Relaxed structures from a DFT study of Fe on W's site beside a vacancy of Se in free-standing monolayer 2H-WSe2

They can include metastable forms and reference structures, such as a clean host or a free molecule. Learned potentials proposed many of the starting structures, and made any amorphous part.

A slab (FeSe71W35, charge -1, net moment 1 μB), relaxed in rev-vdW-DF2:
107
Lattice="19.8263 0 0 -9.9132 17.1701 0 0 0 19" pbc="T T F"
Se 3.288 1.934 7.798
Se 6.603 1.918 7.845
Se 13.222 1.918 7.845
Se 16.536 1.935 7.798
Se -1.653 4.752 7.794
Se 1.651 4.752 7.794
Se -3.303 7.619 7.85
Se 0 7.636 7.83
Se -1.652 10.491 7.845
Se 1.652 10.491 7.845
Se -6.591 13.337 7.817
Se -3.296 13.35 7.841
Se 3.296 13.35 7.841
Se 6.591 13.339 7.817
Se 9.913 13.35 7.817
Se 0 13.355 7.846
Se -8.247 16.194 7.773
Se -4.943 16.211 7.807
Se -1.649 16.222 7.846
Se 1.649 16.222 7.846
Se 4.943 16.212 7.806
Se 8.25 16.197 7.776
Se -0.001 1.683 7.883
Se 9.913 1.916 7.864
Se 4.955 4.772 7.851
Se 8.259 4.772 7.871
Se 11.567 4.772 7.871
Se 14.87 4.773 7.851
Se 3.303 7.619 7.85
Se 6.607 7.629 7.865
Se 9.913 7.628 7.872
Se 13.218 7.629 7.865
Se -4.953 10.483 7.855
Se 4.953 10.483 7.855
Se 8.258 10.487 7.855
Se 11.567 10.487 7.854
Fe 9.917 16.904 9.292
W -1.551 2.86 9.428
W 1.548 2.86 9.428
W 3.316 0.03 9.456
W 6.596 0 9.515
W 9.913 0.002 9.533
W 13.23 0.001 9.515
W 16.508 0.033 9.456
W 4.931 2.862 9.513
W 8.249 2.858 9.542
W 11.576 2.859 9.543
W 14.894 2.863 9.513
W -3.277 5.7 9.521
W 0 5.704 9.487
W 3.276 5.699 9.521
W 6.598 5.723 9.544
W 13.227 5.724 9.544
W -4.948 8.577 9.539
W -1.649 8.579 9.521
W 1.648 8.579 9.521
W 4.947 8.577 9.539
W 8.257 8.588 9.545
W 11.568 8.588 9.545
W -3.301 11.446 9.528
W 0 11.445 9.526
W 3.301 11.446 9.528
W -6.607 11.453 9.527
W 6.606 11.454 9.527
W 9.913 11.458 9.521
W -8.239 14.327 9.472
W -4.959 14.311 9.505
W -1.653 14.311 9.524
W 1.652 14.312 9.524
W 4.959 14.312 9.506
W 8.239 14.328 9.473
W 9.913 5.721 9.552
Se -8.362 16.333 11.03
Se 8.364 16.337 11.028
Se 3.179 1.919 11.143
Se 16.645 1.92 11.144
Se 6.572 1.901 11.206
Se 9.913 1.905 11.218
Se 13.253 1.902 11.206
Se -1.586 4.695 11.181
Se 1.584 4.695 11.181
Se 4.927 4.754 11.206
Se 8.25 4.764 11.226
Se 11.575 4.765 11.226
Se 14.898 4.755 11.207
Se -3.284 7.605 11.206
Se 0 7.601 11.187
Se 3.283 7.604 11.206
Se 6.599 7.632 11.224
Se 9.913 7.636 11.227
Se 13.227 7.632 11.225
Se -4.954 10.496 11.21
Se -1.65 10.486 11.206
Se 1.65 10.486 11.206
Se 4.954 10.497 11.21
Se 8.263 10.513 11.211
Se 11.563 10.513 11.211
Se -6.622 13.386 11.19
Se -3.313 13.363 11.199
Se 0 13.356 11.205
Se 3.313 13.363 11.199
Se 6.622 13.387 11.19
Se 9.913 13.409 11.161
Se -4.993 16.229 11.175
Se -1.666 16.221 11.204
Se 1.665 16.221 11.204
Se 4.993 16.23 11.176

A slab (FeSe71W35, charge -2, net moment 4 μB), relaxed in rev-vdW-DF2:
107
Lattice="19.8263 0 0 -9.9132 17.1701 0 0 0 19" pbc="T T F"
Se -0.002 1.863 7.738
Se 3.292 1.921 7.811
Se 16.532 1.921 7.813
Se -1.665 4.778 7.798
Se 1.665 4.778 7.798
Se -8.272 16.193 7.819
Se -4.953 16.208 7.846
Se 4.954 16.209 7.847
Se 8.275 16.194 7.823
Se 6.603 1.913 7.873
Se 9.914 1.912 7.892
Se 13.224 1.913 7.874
Se 4.959 4.774 7.871
Se 8.26 4.771 7.899
Se 11.566 4.771 7.9
Se 14.867 4.774 7.872
Se -3.307 7.633 7.874
Se 0 7.647 7.851
Se 3.307 7.633 7.873
Se 6.609 7.633 7.898
Se 9.913 7.632 7.907
Se 13.217 7.633 7.899
Se -4.957 10.489 7.891
Se -1.653 10.498 7.877
Se 1.654 10.498 7.877
Se 4.957 10.489 7.891
Se 8.26 10.49 7.9
Se 11.566 10.491 7.9
Se -6.602 13.344 7.861
Se 6.603 13.345 7.862
Se 9.912 13.346 7.873
Se -3.302 13.35 7.878
Se 0 13.355 7.879
Se 3.303 13.351 7.879
Se -1.65 16.217 7.877
Se 1.651 16.217 7.877
Fe 0.001 0.203 9.423
W -1.549 2.861 9.412
W 1.547 2.86 9.41
W 3.297 0.021 9.485
W 16.53 0.022 9.488
W 4.924 2.863 9.531
W 14.902 2.863 9.533
W -3.283 5.711 9.537
W 0 5.707 9.492
W 3.283 5.71 9.536
W -1.648 8.581 9.548
W 1.648 8.581 9.547
W -4.962 14.31 9.545
W 4.962 14.311 9.547
W 8.255 14.289 9.535
W 11.573 14.29 9.533
W -3.314 17.167 9.544
W 3.314 17.167 9.546
W 9.913 -0.002 9.562
W 8.25 2.857 9.569
W 11.577 2.857 9.57
W 6.597 5.721 9.57
W 9.913 5.721 9.583
W 13.229 5.721 9.571
W -4.945 8.579 9.571
W 4.945 8.579 9.571
W 8.256 8.585 9.583
W 11.57 8.585 9.583
W -3.301 11.446 9.563
W 0 11.446 9.559
W 3.301 11.446 9.564
W -6.599 11.456 9.57
W 6.599 11.455 9.571
W 9.913 11.454 9.573
W -1.652 14.309 9.558
W 1.652 14.309 9.558
Se -8.341 16.318 11.105
Se 8.342 16.317 11.108
Se 3.166 1.916 11.153
Se 6.564 1.903 11.228
Se 9.913 1.904 11.244
Se 13.262 1.903 11.229
Se 16.661 1.916 11.156
Se -1.588 4.686 11.176
Se 1.588 4.684 11.175
Se 4.921 4.752 11.227
Se 14.905 4.753 11.228
Se -3.28 7.604 11.234
Se 0 7.592 11.206
Se 3.28 7.603 11.233
Se -4.949 10.494 11.248
Se -1.648 10.483 11.237
Se 1.648 10.483 11.237
Se 4.949 10.493 11.248
Se -6.614 13.381 11.241
Se -3.312 13.363 11.235
Se 0 13.356 11.239
Se 3.311 13.363 11.235
Se 6.614 13.38 11.242
Se 9.914 13.389 11.23
Se -5 16.239 11.203
Se -1.666 16.22 11.234
Se 1.666 16.22 11.235
Se 5.001 16.239 11.204
Se 8.248 4.761 11.252
Se 11.578 4.761 11.253
Se 6.595 7.626 11.255
Se 9.913 7.631 11.262
Se 13.231 7.627 11.255
Se 8.257 10.505 11.254
Se 11.57 10.505 11.253
